Relaxed structures: Fm-3m LiBr(100) on Fm-3m LaN(100)

5 cells of LiBr(100) on 5 of LaN(100), with [03-1] along [01-3]; the film is strained by −2.8% and −2.8% in the plane and +2.2% along its normal. The learned potential PET-MAD placed the film on the substrate, for up to three pairs of terminations. DFT then relaxed up to 6 Å on each side of the interface, with the rest of the substrate held and the rest of the film rigid, and the same atoms of each slab alone.

The interface (35 Br, 45 La, 35 Li and 45 N atoms), relaxed in r2SCAN+rVV10:
160
Lattice="3.7406 7.4812 0 -7.4812 3.7406 0 0 0 56" pbc="T T F"
La -7.479 3.743 7.516
La -3.738 3.743 7.516
La 0.002 3.743 7.516
La -3.738 7.483 7.516
La 0.002 7.484 7.516
N -1.877 1.858 7.61
N -5.617 5.598 7.61
N -1.877 5.598 7.61
N 1.864 5.598 7.61
N -1.877 9.339 7.61
N -0.004 0.003 9.962
La -1.868 1.871 10.043
N -3.744 3.743 9.962
N -0.004 3.743 9.962
La -5.608 5.611 10.043
La -1.868 5.611 10.043
La 1.873 5.611 10.043
N -3.744 7.484 9.962
N -0.004 7.484 9.962
La -1.868 9.352 10.043
La 0 0 12.638
N -1.87 1.87 12.638
La -3.741 3.741 12.638
La 0 3.741 12.638
N -5.611 5.611 12.638
N -1.87 5.611 12.638
N 1.87 5.611 12.638
La -3.741 7.481 12.638
La 0 7.481 12.638
N -1.87 9.351 12.638
N 0 0 15.283
La -1.87 1.87 15.283
N -3.741 3.741 15.283
N 0 3.741 15.283
La -5.611 5.611 15.283
La -1.87 5.611 15.283
La 1.87 5.611 15.283
N -3.741 7.481 15.283
N 0 7.481 15.283
La -1.87 9.351 15.283
La 0 0 17.928
N -1.87 1.87 17.928
La -3.741 3.741 17.928
La 0 3.741 17.928
N -5.611 5.611 17.928
N -1.87 5.611 17.928
N 1.87 5.611 17.928
La -3.741 7.481 17.928
La 0 7.481 17.928
N -1.87 9.351 17.928
N 0 0 20.573
La -1.87 1.87 20.573
N -3.741 3.741 20.573
N 0 3.741 20.573
La -5.611 5.611 20.573
La -1.87 5.611 20.573
La 1.87 5.611 20.573
N -3.741 7.481 20.573
N 0 7.481 20.573
La -1.87 9.351 20.573
La 0 0 23.218
N -1.87 1.87 23.218
La -3.741 3.741 23.218
La 0 3.741 23.218
N -5.611 5.611 23.218
N -1.87 5.611 23.218
N 1.87 5.611 23.218
La -3.741 7.481 23.218
La 0 7.481 23.218
N -1.87 9.351 23.218
La -1.852 1.871 25.894
La -5.601 5.617 25.949
La -1.86 5.631 25.881
La 1.878 5.614 25.882
N -0.001 7.493 25.894
La -1.844 9.361 25.898
N 0.034 3.723 25.995
N -7.446 3.77 26.029
N -3.756 3.768 26.017
N -3.759 7.46 26
N -2.023 1.835 28.274
N -1.88 5.527 28.265
N 1.781 5.649 28.262
N -2.004 9.253 28.285
La -3.647 3.748 28.475
La 0.013 3.815 28.469
N -5.68 5.601 28.548
La -3.688 7.511 28.472
La 0.038 7.506 28.466
La -3.734 11.186 28.474
Li -5.636 5.641 30.59
Br -0.697 2.474 31.731
Br -5.962 3.231 31.752
Br 2.289 4.68 31.757
Br -3.016 5.448 31.752
Br 0.024 7.694 31.806
Li -2.594 8.133 32.041
Li -3.275 2.828 32.098
Li -0.4 5.08 32.056
Li 2.63 7.272 32.098
Li 2.262 4.626 34.52
Li -3.043 5.479 34.544
Li -0.641 2.456 34.58
Br -3.318 2.829 34.65
Li -5.943 3.284 34.594
Br -0.366 5.089 34.638
Br -2.58 8.097 34.64
Br -5.586 5.827 34.718
Br 2.638 7.312 34.65
Li 0.022 7.695 34.685
Br -0.718 2.467 37.438
Li -3.337 2.841 37.438
Br -5.955 3.215 37.438
Br 2.274 4.711 37.438
Li -0.344 5.085 37.438
Br -2.963 5.459 37.438
Li -5.581 5.833 37.438
Li 2.648 7.329 37.438
Br 0.03 7.703 37.438
Li -2.589 8.078 37.438
Li -0.718 2.467 40.218
Br -3.337 2.841 40.218
Li -5.955 3.215 40.218
Li 2.274 4.711 40.218
Br -0.344 5.085 40.218
Li -2.963 5.459 40.218
Br -5.581 5.833 40.218
Br 2.648 7.329 40.218
Li 0.03 7.703 40.218
Br -2.589 8.078 40.218
Br -0.718 2.467 42.998
Li -3.337 2.841 42.998
Br -5.955 3.215 42.998
Br 2.274 4.711 42.998
Li -0.344 5.085 42.998
Br -2.963 5.459 42.998
Li -5.581 5.833 42.998
Li 2.648 7.329 42.998
Br 0.03 7.703 42.998
Li -2.589 8.078 42.998
Br -3.327 2.838 45.726
Br -0.335 5.083 45.726
Br -5.572 5.831 45.726
Br 2.657 7.327 45.726
Br -2.579 8.075 45.726
Li -0.703 2.47 45.824
Li -5.94 3.218 45.824
Li 2.289 4.715 45.824
Li -2.947 5.463 45.824
Li 0.045 7.707 45.824
Li -3.341 2.843 48.301
Li -0.349 5.087 48.301
Li -5.586 5.835 48.301
Li 2.644 7.331 48.301
Li -2.593 8.079 48.301
Br -0.723 2.465 48.562
Br -5.96 3.213 48.562
Br 2.269 4.709 48.562
Br -2.968 5.457 48.562
Br 0.025 7.702 48.562

The strained slab of Fm-3m LiBr(100) alone (35 Br and 35 Li atoms), relaxed in r2SCAN+rVV10:
70
Lattice="3.7406 7.4812 0 -7.4812 3.7406 0 0 0 30.24" pbc="T T F"
Br -0.719 2.475 6.754
Br -5.956 3.223 6.754
Br 2.274 4.719 6.753
Br -2.963 5.468 6.753
Br 0.03 7.712 6.754
Li -3.337 2.849 6.988
Li -0.345 5.093 6.988
Li -5.583 5.841 6.99
Li 2.648 7.338 6.988
Li -2.589 8.087 6.988
Li -0.719 2.475 9.502
Li -5.956 3.223 9.501
Li 2.273 4.72 9.495
Li -2.963 5.468 9.493
Li 0.029 7.712 9.498
Br -3.337 2.849 9.599
Br -0.345 5.093 9.599
Br -5.581 5.841 9.599
Br 2.648 7.337 9.599
Br -2.589 8.085 9.599
Br -0.72 2.476 12.349
Li -3.339 2.85 12.349
Br -5.957 3.224 12.349
Br 2.272 4.72 12.349
Li -0.346 5.094 12.349
Br -2.965 5.468 12.349
Li -5.583 5.842 12.349
Li 2.646 7.339 12.349
Br 0.028 7.713 12.349
Li -2.591 8.087 12.349
Li -0.72 2.476 15.129
Br -3.339 2.85 15.129
Li -5.957 3.224 15.129
Li 2.272 4.72 15.129
Br -0.346 5.094 15.129
Li -2.965 5.468 15.129
Br -5.583 5.842 15.129
Br 2.646 7.339 15.129
Li 0.028 7.713 15.129
Br -2.591 8.087 15.129
Br -0.72 2.476 17.909
Li -3.339 2.85 17.909
Br -5.957 3.224 17.909
Br 2.272 4.72 17.909
Li -0.346 5.094 17.909
Br -2.965 5.468 17.909
Li -5.583 5.842 17.909
Li 2.646 7.339 17.909
Br 0.028 7.713 17.909
Li -2.591 8.087 17.909
Br -3.33 2.847 20.637
Br -0.337 5.092 20.637
Br -5.574 5.84 20.637
Br 2.655 7.336 20.637
Br -2.581 8.084 20.637
Li -0.705 2.479 20.735
Li -5.942 3.227 20.735
Li 2.287 4.724 20.735
Li -2.949 5.472 20.735
Li 0.043 7.716 20.735
Li -3.343 2.852 23.212
Li -0.351 5.096 23.212
Li -5.588 5.844 23.212
Li 2.642 7.34 23.212
Li -2.595 8.088 23.212
Br -0.725 2.474 23.472
Br -5.962 3.222 23.472
Br 2.267 4.718 23.472
Br -2.97 5.467 23.472
Br 0.023 7.711 23.472
